Relaxed structures: Pm-3m TbMg(110) on Fm-3m CaF2(110)

1 cell of TbMg(110) on 1 of CaF2(110), with [001] along [1-10]; the film is strained by +1.3% and +1.3% in the plane and −0.4% along its normal. The learned potential PET-MAD placed the film on the substrate, for up to three pairs of terminations. DFT then relaxed up to 6 Å on each side of the interface, with the rest of the substrate held and the rest of the film rigid, and the same atoms of each slab alone.

The interface (10 Ca, 20 F, 5 Mg and 5 Tb atoms), relaxed in r2SCAN+rVV10:
40
Lattice="3.8374 0 0 0 5.4269 0 0 0 44.8" pbc="T T F"
F 0.003 1.426 7.007
F 0.003 4 7.014
Ca 1.921 2.713 7.194
Ca 0.001 0 8.866
F 1.921 1.349 8.969
F 1.921 4.078 8.97
F 0.001 1.355 10.852
Ca 1.919 2.713 10.888
F 0.001 4.071 10.853
Ca 0 0 12.782
F 1.919 1.357 12.782
F 1.919 4.07 12.782
F 0 1.357 14.701
Ca 1.919 2.713 14.701
F 0 4.07 14.701
Ca 0 0 16.619
F 1.919 1.357 16.619
F 1.919 4.07 16.619
F 0 1.357 18.538
Ca 1.919 2.713 18.538
F 0 4.07 18.538
Ca 0 0 20.448
F 1.918 1.356 20.456
F 1.918 4.072 20.456
F 0 1.357 22.364
Ca 1.919 2.714 22.373
F 0 4.071 22.364
Ca 0 0.001 24.265
F 1.919 1.405 24.325
F 1.919 4.024 24.325
Tb 1.919 2.715 26.308
Mg 0.001 0 27.434
Mg 0.001 2.711 29.389
Tb 1.92 5.424 29.943
Tb 1.92 2.71 32.507
Mg 0.001 5.424 32.507
Mg 0.001 2.71 35.126
Tb 1.915 5.422 35.213
Tb 1.918 2.7 37.705
Mg 3.837 5.415 37.868

The strained slab of Pm-3m TbMg(110) alone (5 Mg and 5 Tb atoms), relaxed in r2SCAN+rVV10:
10
Lattice="3.8374 0 0 0 5.4269 0 0 0 24" pbc="T T F"
Mg 0.003 5.424 6.568
Tb 1.922 2.71 6.853
Tb 1.921 0 9.245
Mg 0.003 2.713 9.407
Mg 0.003 0.002 12.002
Tb 1.922 2.715 12.002
Mg 0.003 2.715 14.62
Tb 1.918 0 14.707
Tb 1.921 2.705 17.2
Mg 0.002 5.42 17.363
